Relaxed crystal structures

BiIn2Te3 (Immm), relaxed in r2SCAN:
{"group": "Immm", "cell": {"a": 4.464, "b": 6.347, "c": 13.609}, "sites": [["Bi", "2a", 0, 0, 0], ["In", "4i", 0, 0, 0.3349], ["Te", "2d", 0.5, 0, 0.5], ["Te", "4j", 0.5, 0, 0.1657]]}
